Relaxed structures from a DFT study of Ni(CH3CH(CH3)NCHCHNC(CH3)CH3) adsorbed on Ni/Si-terminated NiSi(111)

They can include metastable forms and reference structures, such as a clean host or a free molecule. Learned potentials proposed many of the starting structures, and made any amorphous part.

A slab (C8H15N2Ni57Si64), relaxed in rev-vdW-DF2 with the first 68 atoms held:
146
Lattice="12.7812 0 0 -2.3901 12.0786 0 0 0 27.5" pbc="T T F"
Si 12.391 1.375 6
Si 5.402 4.395 6
Si 11.195 7.415 6
Si 4.207 10.434 6
Ni 7.761 0.351 6.214
Ni 0.773 3.371 6.214
Ni 6.566 6.391 6.214
Ni -0.422 9.41 6.214
Si 2.795 2.331 6.349
Si 8.588 5.351 6.349
Si 1.6 8.37 6.349
Si 7.393 11.39 6.349
Si 8.068 2.721 6.425
Si 1.08 5.741 6.425
Si 6.873 8.76 6.425
Si -0.115 11.78 6.425
Ni 10.09 1.681 6.56
Ni 3.102 4.701 6.56
Ni 8.895 7.721 6.56
Ni 1.907 10.74 6.56
Si 5.46 0.657 6.774
Si 11.253 3.677 6.774
Si 4.265 6.697 6.774
Si 10.058 9.716 6.774
Ni 4.741 2.824 7.511
Ni 10.534 5.844 7.511
Ni 3.546 8.863 7.511
Ni 9.339 11.883 7.511
Ni 1.213 1.257 7.78
Ni 7.007 4.277 7.78
Ni 0.018 7.296 7.78
Ni 5.811 10.316 7.78
Si 7.483 0.404 8.517
Si 0.494 3.424 8.517
Si 6.288 6.443 8.517
Si -0.701 9.463 8.517
Ni 8.646 2.4 8.731
Ni 1.658 5.42 8.731
Ni 7.451 8.439 8.731
Ni 0.463 11.459 8.731
Si 10.668 1.36 8.866
Si 3.16 1.75 8.942
Si 3.68 4.379 8.866
Si 8.953 4.77 8.942
Si 9.473 7.399 8.866
Si 1.965 7.789 8.942
Si 2.485 10.419 8.866
Si 7.758 10.809 8.942
Ni 5.182 0.71 9.077
Ni 10.975 3.73 9.077
Ni 3.987 6.749 9.077
Ni 9.78 9.769 9.077
Si 6.345 2.706 9.291
Si -0.643 5.725 9.291
Si 5.15 8.745 9.291
Si -1.838 11.765 9.291
Ni -0.167 1.853 10.028
Ni 5.627 4.873 10.028
Ni -1.362 7.892 10.028
Ni 4.432 10.912 10.028
Ni 9.087 0.286 10.296
Ni 2.099 3.305 10.296
Ni 7.892 6.325 10.296
Ni 0.903 9.345 10.296
Si 8.368 2.453 11.033
Si 1.38 5.472 11.033
Si 7.173 8.492 11.033
Si 0.185 11.512 11.033
Ni 3.73 1.423 11.225
Ni 9.525 4.429 11.218
Ni 2.53 7.467 11.223
Ni 8.323 10.499 11.283
Si 5.764 0.374 11.423
Si 11.545 3.387 11.41
Si 4.539 6.402 11.411
Si 10.33 9.426 11.425
Si 11.038 0.776 11.46
Si 4.032 3.788 11.497
Si 9.837 6.789 11.465
Si 2.835 9.835 11.485
Ni 6.065 2.737 11.587
Ni -0.93 5.761 11.572
Ni 4.862 8.786 11.583
Ni -2.109 11.801 11.572
Si 6.021 10.787 11.745
Si 1.438 1.742 11.789
Si 7.24 4.738 11.795
Si 0.244 7.771 11.793
Ni 6.483 6.913 12.522
Ni 7.697 0.897 12.635
Ni 0.692 3.941 12.569
Ni -0.532 9.975 12.599
Ni 8.7 8.309 12.783
Ni 1.749 11.402 12.839
Ni 9.945 2.316 12.856
Ni 2.949 5.368 12.858
Si 3.434 1.4 13.621
Si 9.222 4.386 13.619
Si 2.173 7.409 13.623
Ni 11.571 0.465 13.65
Ni 4.533 3.499 13.73
Ni 10.288 6.516 13.714
Ni 3.314 9.51 13.716
Si 7.995 10.389 13.669
Si -0.54 5.424 13.947
Ni 5.641 10.62 13.905
Si -1.588 11.537 13.936
Ni 1.082 1.705 13.982
Si 6.462 2.366 13.972
Si 11.881 2.847 13.983
Ni 6.858 4.636 13.988
Si 4.919 5.863 14.019
Ni -0.192 7.714 13.978
Si 5.235 8.35 13.952
Si 10.575 8.885 14.027
Si 3.698 11.872 13.982
Si 8.074 6.552 14.248
Si 1.109 9.595 14.233
Si 9.354 0.495 14.266
Si 2.322 3.589 14.261
Ni 9.589 10.596 15.308
C 9.532 0.446 16.228
H -0.764 9.021 16.252
H 10.774 2.246 16.401
H 9.016 2.549 16.453
N 8.308 11.61 16.485
H 5.69 10.922 16.584
H 7.395 0.489 16.651
C 9.812 1.856 16.768
C 5.886 11.957 16.905
N 10.436 10.142 16.974
C -1.186 9.271 17.241
H 10.381 7.468 17.271
H 0.17 10.944 17.537
C 8.687 11.485 17.743
H 9.839 1.861 17.871
C 11.153 7.956 17.884
H -0.769 7.272 17.958
C -0.09 9.992 18.025
C 9.812 10.671 18.009
H 5.993 11.967 18.004
H 0.813 9.363 18.051
H 8.166 11.989 18.562
H 10.749 8.118 18.896
H 10.147 10.495 19.035
H -0.387 10.2 19.064

A slab (C8H15N2Ni57Si64), relaxed in rev-vdW-DF2 with the first 68 atoms held:
146
Lattice="12.7812 0 0 -2.3901 12.0786 0 0 0 27.5" pbc="T T F"
Si 12.391 1.375 6
Si 5.402 4.395 6
Si 11.195 7.415 6
Si 4.207 10.434 6
Ni 7.761 0.351 6.214
Ni 0.773 3.371 6.214
Ni 6.566 6.391 6.214
Ni -0.422 9.41 6.214
Si 2.795 2.331 6.349
Si 8.588 5.351 6.349
Si 1.6 8.37 6.349
Si 7.393 11.39 6.349
Si 8.068 2.721 6.425
Si 1.08 5.741 6.425
Si 6.873 8.76 6.425
Si -0.115 11.78 6.425
Ni 10.09 1.681 6.56
Ni 3.102 4.701 6.56
Ni 8.895 7.721 6.56
Ni 1.907 10.74 6.56
Si 5.46 0.657 6.774
Si 11.253 3.677 6.774
Si 4.265 6.697 6.774
Si 10.058 9.716 6.774
Ni 4.741 2.824 7.511
Ni 10.534 5.844 7.511
Ni 3.546 8.863 7.511
Ni 9.339 11.883 7.511
Ni 1.213 1.257 7.78
Ni 7.007 4.277 7.78
Ni 0.018 7.296 7.78
Ni 5.811 10.316 7.78
Si 7.483 0.404 8.517
Si 0.494 3.424 8.517
Si 6.288 6.443 8.517
Si -0.701 9.463 8.517
Ni 8.646 2.4 8.731
Ni 1.658 5.42 8.731
Ni 7.451 8.439 8.731
Ni 0.463 11.459 8.731
Si 10.668 1.36 8.866
Si 3.16 1.75 8.942
Si 3.68 4.379 8.866
Si 8.953 4.77 8.942
Si 9.473 7.399 8.866
Si 1.965 7.789 8.942
Si 2.485 10.419 8.866
Si 7.758 10.809 8.942
Ni 5.182 0.71 9.077
Ni 10.975 3.73 9.077
Ni 3.987 6.749 9.077
Ni 9.78 9.769 9.077
Si 6.345 2.706 9.291
Si -0.643 5.725 9.291
Si 5.15 8.745 9.291
Si -1.838 11.765 9.291
Ni -0.167 1.853 10.028
Ni 5.627 4.873 10.028
Ni -1.362 7.892 10.028
Ni 4.432 10.912 10.028
Ni 9.087 0.286 10.296
Ni 2.099 3.305 10.296
Ni 7.892 6.325 10.296
Ni 0.903 9.345 10.296
Si 8.368 2.453 11.033
Si 1.38 5.472 11.033
Si 7.173 8.492 11.033
Si 0.185 11.512 11.033
Ni 3.74 1.419 11.227
Ni 9.511 4.449 11.245
Ni 2.537 7.459 11.231
Ni 8.32 10.502 11.232
Si 5.765 0.366 11.424
Si 11.024 0.798 11.45
Si 11.529 3.392 11.418
Si 4.563 6.4 11.427
Si 10.334 9.424 11.412
Si 4.041 3.785 11.48
Si 9.821 6.812 11.482
Si 2.837 9.825 11.476
Ni 6.066 2.736 11.582
Ni -0.937 5.765 11.579
Ni 4.854 8.766 11.569
Ni -2.126 11.804 11.568
Si 1.45 1.721 11.789
Si 7.218 4.763 11.8
Si 0.247 7.761 11.786
Si 6.021 10.778 11.761
Ni 0.696 3.899 12.53
Ni -0.499 9.934 12.523
Ni 7.686 0.9 12.645
Ni 6.492 6.963 12.611
Ni 2.932 5.325 12.835
Ni 8.754 8.372 12.819
Ni 1.745 11.366 12.837
Ni 9.942 2.346 12.864
Ni 11.541 0.46 13.649
Si 3.424 1.348 13.626
Si 9.164 4.41 13.642
Si 2.207 7.386 13.624
Si 8.054 10.468 13.58
Ni 4.505 3.465 13.718
Ni 10.29 6.487 13.713
Ni 3.283 9.507 13.725
Si 6.459 2.394 13.935
Si -0.569 5.332 13.944
Ni 5.635 10.656 13.929
Si -1.723 11.376 13.933
Ni 1.063 1.585 13.98
Si 11.908 2.823 14.018
Ni 6.84 4.668 13.991
Si 4.862 5.826 14.002
Ni -0.151 7.618 13.975
Si 5.15 8.333 13.962
Si 10.703 8.866 14.043
Si 3.677 11.863 13.989
Si 9.341 0.527 14.243
Si 2.282 3.512 14.238
Si 1.063 9.553 14.252
Si 8.094 6.623 14.376
Ni 7.228 8.699 14.808
N 9.171 0.374 16.005
H 7.796 1.92 16.049
H 10.05 2.93 16.464
N 7.056 9.385 16.619
C 7.846 11.772 16.648
H 5.948 6.991 16.736
C 8.482 1.441 16.775
H 4.531 8.056 16.774
H 11.103 0.301 16.947
C 7.972 10.449 16.886
C 9.435 2.526 17.284
C 5.428 7.749 17.343
H 8.925 10.105 17.302
H 6.963 0.068 17.496
C 6.307 8.93 17.58
H 8.857 3.356 17.715
C 7.633 0.845 17.893
H 10.106 2.14 18.067
H 5.091 7.305 18.289
H 7.021 1.628 18.365
H 8.271 0.398 18.671
C 6.278 9.522 18.955
H 6.897 10.419 19.047
H 5.239 9.766 19.23
H 6.621 8.766 19.681

A slab (C8H15N2Ni57Si64), relaxed in rev-vdW-DF2 with the first 68 atoms held:
146
Lattice="12.7812 0 0 -2.3901 12.0786 0 0 0 27.5" pbc="T T F"
Si 12.391 1.375 6
Si 5.402 4.395 6
Si 11.195 7.415 6
Si 4.207 10.434 6
Ni 7.761 0.351 6.214
Ni 0.773 3.371 6.214
Ni 6.566 6.391 6.214
Ni -0.422 9.41 6.214
Si 2.795 2.331 6.349
Si 8.588 5.351 6.349
Si 1.6 8.37 6.349
Si 7.393 11.39 6.349
Si 8.068 2.721 6.425
Si 1.08 5.741 6.425
Si 6.873 8.76 6.425
Si -0.115 11.78 6.425
Ni 10.09 1.681 6.56
Ni 3.102 4.701 6.56
Ni 8.895 7.721 6.56
Ni 1.907 10.74 6.56
Si 5.46 0.657 6.774
Si 11.253 3.677 6.774
Si 4.265 6.697 6.774
Si 10.058 9.716 6.774
Ni 4.741 2.824 7.511
Ni 10.534 5.844 7.511
Ni 3.546 8.863 7.511
Ni 9.339 11.883 7.511
Ni 1.213 1.257 7.78
Ni 7.007 4.277 7.78
Ni 0.018 7.296 7.78
Ni 5.811 10.316 7.78
Si 7.483 0.404 8.517
Si 0.494 3.424 8.517
Si 6.288 6.443 8.517
Si -0.701 9.463 8.517
Ni 8.646 2.4 8.731
Ni 1.658 5.42 8.731
Ni 7.451 8.439 8.731
Ni 0.463 11.459 8.731
Si 10.668 1.36 8.866
Si 3.16 1.75 8.942
Si 3.68 4.379 8.866
Si 8.953 4.77 8.942
Si 9.473 7.399 8.866
Si 1.965 7.789 8.942
Si 2.485 10.419 8.866
Si 7.758 10.809 8.942
Ni 5.182 0.71 9.077
Ni 10.975 3.73 9.077
Ni 3.987 6.749 9.077
Ni 9.78 9.769 9.077
Si 6.345 2.706 9.291
Si -0.643 5.725 9.291
Si 5.15 8.745 9.291
Si -1.838 11.765 9.291
Ni -0.167 1.853 10.028
Ni 5.627 4.873 10.028
Ni -1.362 7.892 10.028
Ni 4.432 10.912 10.028
Ni 9.087 0.286 10.296
Ni 2.099 3.305 10.296
Ni 7.892 6.325 10.296
Ni 0.903 9.345 10.296
Si 8.368 2.453 11.033
Si 1.38 5.472 11.033
Si 7.173 8.492 11.033
Si 0.185 11.512 11.033
Ni 9.513 4.438 11.226
Ni 8.315 10.483 11.239
Ni 3.718 1.444 11.28
Ni 2.528 7.49 11.297
Si 11.529 3.369 11.416
Si 4.529 6.39 11.419
Si 10.333 9.417 11.427
Si 2.851 9.863 11.385
Si 5.724 0.351 11.479
Si 11.014 0.769 11.491
Ni 6.043 2.71 11.538
Si 4.04 3.783 11.459
Si 9.815 6.81 11.482
Ni -0.946 5.745 11.569
Ni 4.865 8.771 11.554
Ni -2.139 11.788 11.581
Si 1.442 1.696 11.794
Si 7.227 4.737 11.781
Si 0.221 7.75 11.769
Si 6.03 10.79 11.821
Ni 7.711 0.898 12.526
Ni 0.694 3.881 12.526
Ni 6.485 6.911 12.515
Ni -0.512 9.922 12.581
Ni 2.938 5.299 12.839
Ni 1.739 11.334 12.793
Ni 9.96 2.339 12.853
Ni 8.722 8.37 12.857
Ni 3.262 9.263 13.505
Si 9.183 4.378 13.629
Si 7.919 10.4 13.629
Ni 11.46 0.426 13.727
Ni 4.555 3.432 13.672
Ni 10.281 6.475 13.705
Si 2.079 7.27 13.668
Si 6.583 2.484 13.806
Si -0.586 5.316 13.938
Ni -0.206 7.589 13.948
Si 5.274 8.345 13.89
Si -1.759 11.384 13.929
Ni 1.034 1.556 13.985
Si 11.901 2.809 14.027
Ni 6.836 4.719 13.975
Si 4.866 5.84 14.022
Si 10.674 8.853 14.01
Ni 5.54 10.62 14.011
Si 3.51 1.191 14.06
Si 2.346 3.393 14.095
Si 8.082 6.584 14.236
Si 9.259 0.508 14.282
Si 1.092 9.543 14.263
Si 3.314 11.27 14.538
Ni 7.165 0.765 15.069
N 2.199 11.329 15.97
C 4.056 0.559 16.119
C 1.33 10.144 16.136
H 3.113 8.9 16.441
H -0.642 11.115 16.368
N 6.241 1.602 16.516
H 7.735 3.045 16.505
H 3.081 0.595 16.615
C 4.945 1.574 16.66
H 1.58 8.121 16.912
C 2.129 9.077 16.899
C 0.025 10.404 16.879
H -0.526 9.456 16.969
H 4.449 2.382 17.211
H 5.659 4.275 17.158
C 7.059 2.602 17.259
H 8.493 1.053 17.791
C 6.274 3.741 17.899
H 2.287 9.416 17.937
H 0.223 10.781 17.898
C 7.912 1.847 18.281
H 6.991 4.462 18.316
H 5.632 3.396 18.724
H 8.611 2.539 18.773
H 7.273 1.387 19.05

A slab (C8H15N2Ni57Si64), relaxed in rev-vdW-DF2 with the first 68 atoms held:
146
Lattice="12.7812 0 0 -2.3901 12.0786 0 0 0 27.5" pbc="T T F"
Si 12.391 1.375 6
Si 5.402 4.395 6
Si 11.195 7.415 6
Si 4.207 10.434 6
Ni 7.761 0.351 6.214
Ni 0.773 3.371 6.214
Ni 6.566 6.391 6.214
Ni -0.422 9.41 6.214
Si 2.795 2.331 6.349
Si 8.588 5.351 6.349
Si 1.6 8.37 6.349
Si 7.393 11.39 6.349
Si 8.068 2.721 6.425
Si 1.08 5.741 6.425
Si 6.873 8.76 6.425
Si -0.115 11.78 6.425
Ni 10.09 1.681 6.56
Ni 3.102 4.701 6.56
Ni 8.895 7.721 6.56
Ni 1.907 10.74 6.56
Si 5.46 0.657 6.774
Si 11.253 3.677 6.774
Si 4.265 6.697 6.774
Si 10.058 9.716 6.774
Ni 4.741 2.824 7.511
Ni 10.534 5.844 7.511
Ni 3.546 8.863 7.511
Ni 9.339 11.883 7.511
Ni 1.213 1.257 7.78
Ni 7.007 4.277 7.78
Ni 0.018 7.296 7.78
Ni 5.811 10.316 7.78
Si 7.483 0.404 8.517
Si 0.494 3.424 8.517
Si 6.288 6.443 8.517
Si -0.701 9.463 8.517
Ni 8.646 2.4 8.731
Ni 1.658 5.42 8.731
Ni 7.451 8.439 8.731
Ni 0.463 11.459 8.731
Si 10.668 1.36 8.866
Si 3.16 1.75 8.942
Si 3.68 4.379 8.866
Si 8.953 4.77 8.942
Si 9.473 7.399 8.866
Si 1.965 7.789 8.942
Si 2.485 10.419 8.866
Si 7.758 10.809 8.942
Ni 5.182 0.71 9.077
Ni 10.975 3.73 9.077
Ni 3.987 6.749 9.077
Ni 9.78 9.769 9.077
Si 6.345 2.706 9.291
Si -0.643 5.725 9.291
Si 5.15 8.745 9.291
Si -1.838 11.765 9.291
Ni -0.167 1.853 10.028
Ni 5.627 4.873 10.028
Ni -1.362 7.892 10.028
Ni 4.432 10.912 10.028
Ni 9.087 0.286 10.296
Ni 2.099 3.305 10.296
Ni 7.892 6.325 10.296
Ni 0.903 9.345 10.296
Si 8.368 2.453 11.033
Si 1.38 5.472 11.033
Si 7.173 8.492 11.033
Si 0.185 11.512 11.033
Ni 9.518 4.44 11.219
Ni 8.342 10.477 11.217
Ni 3.72 1.433 11.27
Ni 2.52 7.484 11.272
Si 5.75 0.383 11.416
Si 11.523 3.373 11.41
Si 4.53 6.393 11.425
Si 10.364 9.423 11.431
Si 2.862 9.83 11.404
Si 11.018 0.765 11.499
Si 4.031 3.792 11.492
Si 9.822 6.811 11.484
Ni 6.066 2.742 11.604
Ni -0.944 5.757 11.565
Ni 4.873 8.767 11.567
Ni -2.125 11.797 11.576
Si 1.416 1.734 11.794
Si 7.239 4.743 11.776
Si 0.225 7.765 11.796
Si 6.057 10.777 11.777
Ni 0.669 3.927 12.535
Ni 6.49 6.909 12.521
Ni 7.684 0.881 12.565
Ni -0.502 9.977 12.648
Ni 1.753 11.352 12.745
Ni 8.733 8.361 12.844
Ni 9.93 2.334 12.855
Ni 2.929 5.361 12.875
Si 9.215 4.395 13.627
Ni 3.339 9.476 13.595
Si 8.044 10.438 13.611
Ni 11.493 0.482 13.735
Si 3.321 1.293 13.656
Ni 4.495 3.41 13.697
Ni 10.296 6.508 13.719
Si 2.16 7.436 13.671
Si -0.537 5.412 13.934
Si 5.264 8.354 13.934
Si -1.724 11.476 13.948
Ni 1.012 1.661 13.99
Si 6.481 2.308 14.004
Si 11.858 2.878 14.024
Ni 6.834 4.604 13.953
Si 4.904 5.842 14.011
Ni -0.147 7.703 13.993
Si 10.662 8.877 14
Ni 5.686 10.626 13.962
Si 3.723 11.777 13.999
Si 2.264 3.549 14.201
Si 8.064 6.536 14.247
Si 9.27 0.498 14.262
Si 1.167 9.731 14.31
Ni 4.933 1.091 15.286
H 5.408 3.984 16.237
C 1.219 10.325 16.21
N 1.421 11.787 16.326
H 3.393 10.022 16.4
H -0.954 10.289 16.595
H -0.136 8.721 16.724
N 4.414 2.258 16.772
H 2.414 8.573 16.752
H 3.066 4.639 16.944
C 2.459 9.669 16.855
C -0.028 9.797 16.93
C 3.125 0.36 17.238
C 4.957 3.575 17.154
C 3.469 1.718 17.501
C 3.913 4.575 17.646
H 4.377 5.571 17.71
H 6.836 2.664 17.767
H -0.038 11.961 17.843
H 2.474 9.922 17.93
H 0.06 9.91 18.025
C 6.089 3.365 18.165
H 2.982 2.252 18.323
H 6.586 4.325 18.369
H 3.523 4.329 18.646
H 5.698 2.962 19.112

A slab (C8H15N2Ni57Si64), relaxed in rev-vdW-DF2 with the first 68 atoms held:
146
Lattice="12.7812 0 0 -2.3901 12.0786 0 0 0 27.5" pbc="T T F"
Si 12.391 1.375 6
Si 5.402 4.395 6
Si 11.195 7.415 6
Si 4.207 10.434 6
Ni 7.761 0.351 6.214
Ni 0.773 3.371 6.214
Ni 6.566 6.391 6.214
Ni -0.422 9.41 6.214
Si 2.795 2.331 6.349
Si 8.588 5.351 6.349
Si 1.6 8.37 6.349
Si 7.393 11.39 6.349
Si 8.068 2.721 6.425
Si 1.08 5.741 6.425
Si 6.873 8.76 6.425
Si -0.115 11.78 6.425
Ni 10.09 1.681 6.56
Ni 3.102 4.701 6.56
Ni 8.895 7.721 6.56
Ni 1.907 10.74 6.56
Si 5.46 0.657 6.774
Si 11.253 3.677 6.774
Si 4.265 6.697 6.774
Si 10.058 9.716 6.774
Ni 4.741 2.824 7.511
Ni 10.534 5.844 7.511
Ni 3.546 8.863 7.511
Ni 9.339 11.883 7.511
Ni 1.213 1.257 7.78
Ni 7.007 4.277 7.78
Ni 0.018 7.296 7.78
Ni 5.811 10.316 7.78
Si 7.483 0.404 8.517
Si 0.494 3.424 8.517
Si 6.288 6.443 8.517
Si -0.701 9.463 8.517
Ni 8.646 2.4 8.731
Ni 1.658 5.42 8.731
Ni 7.451 8.439 8.731
Ni 0.463 11.459 8.731
Si 10.668 1.36 8.866
Si 3.16 1.75 8.942
Si 3.68 4.379 8.866
Si 8.953 4.77 8.942
Si 9.473 7.399 8.866
Si 1.965 7.789 8.942
Si 2.485 10.419 8.866
Si 7.758 10.809 8.942
Ni 5.182 0.71 9.077
Ni 10.975 3.73 9.077
Ni 3.987 6.749 9.077
Ni 9.78 9.769 9.077
Si 6.345 2.706 9.291
Si -0.643 5.725 9.291
Si 5.15 8.745 9.291
Si -1.838 11.765 9.291
Ni -0.167 1.853 10.028
Ni 5.627 4.873 10.028
Ni -1.362 7.892 10.028
Ni 4.432 10.912 10.028
Ni 9.087 0.286 10.296
Ni 2.099 3.305 10.296
Ni 7.892 6.325 10.296
Ni 0.903 9.345 10.296
Si 8.368 2.453 11.033
Si 1.38 5.472 11.033
Si 7.173 8.492 11.033
Si 0.185 11.512 11.033
Ni 3.746 1.434 11.229
Ni 9.521 4.447 11.229
Ni 2.538 7.451 11.22
Ni 8.323 10.5 11.273
Si 5.767 0.371 11.415
Si 11.037 0.779 11.428
Si 11.531 3.401 11.411
Si 4.555 6.402 11.409
Si 10.334 9.415 11.415
Si 4.053 3.798 11.457
Si 9.835 6.803 11.473
Si 2.846 9.813 11.472
Ni 6.071 2.736 11.599
Ni -0.912 5.757 11.583
Ni 4.862 8.771 11.573
Ni -2.118 11.786 11.577
Si 1.459 1.708 11.751
Si 7.238 4.749 11.798
Si 0.253 7.77 11.765
Si 6.027 10.777 11.771
Ni -0.499 9.936 12.523
Ni 7.693 0.892 12.613
Ni 6.488 6.927 12.559
Ni 0.605 3.932 12.671
Ni 9.975 2.312 12.811
Ni 2.947 5.355 12.84
Ni 8.743 8.35 12.842
Ni 1.745 11.345 12.81
Ni 11.533 0.383 13.637
Si 3.43 1.292 13.623
Si 9.251 4.413 13.62
Si 2.199 7.411 13.626
Ni 4.505 3.467 13.689
Ni 10.358 6.483 13.695
Ni 3.32 9.509 13.717
Si 7.978 10.386 13.667
Ni 1.069 1.52 13.925
Ni -0.137 7.737 13.939
Si 5.26 8.399 13.94
Si 6.344 2.283 14.043
Si 2.326 3.434 14.042
Ni 6.837 4.645 13.989
Si 4.9 5.844 14.009
Si 10.682 8.866 14.032
Ni 5.654 10.687 13.956
Si -1.73 11.337 13.958
Si 3.672 11.862 13.958
Si 11.871 2.649 14.076
Si -0.349 5.507 14.089
Si 9.381 0.572 14.247
Si 8.117 6.553 14.23
Si 1.103 9.606 14.26
Ni 8.367 2.695 14.814
N 11.568 3.468 15.68
C -0.439 4.748 15.925
N 9.084 1.118 15.959
H 1.427 3.611 16.19
H 5.567 11.465 16.15
H 10.591 6.014 16.374
C 10.505 3.247 16.487
C 9.452 2.327 16.578
C 0.875 4.452 16.643
H 1.527 5.339 16.651
H -0.609 6.73 16.724
C 8.355 0.151 16.85
C 11.597 5.792 16.764
H 6.542 1.356 16.928
H 7.783 11.083 17.18
H 10.377 4.003 17.262
H 8.847 2.524 17.466
C 7.166 0.743 17.597
H 0.674 4.157 17.689
H 11.525 5.498 17.827
C 6.98 11.554 17.766
H 4.155 11.998 17.98
H 6.486 10.776 18.367
H 9.825 0.208 18.451
H 7.467 1.354 18.462
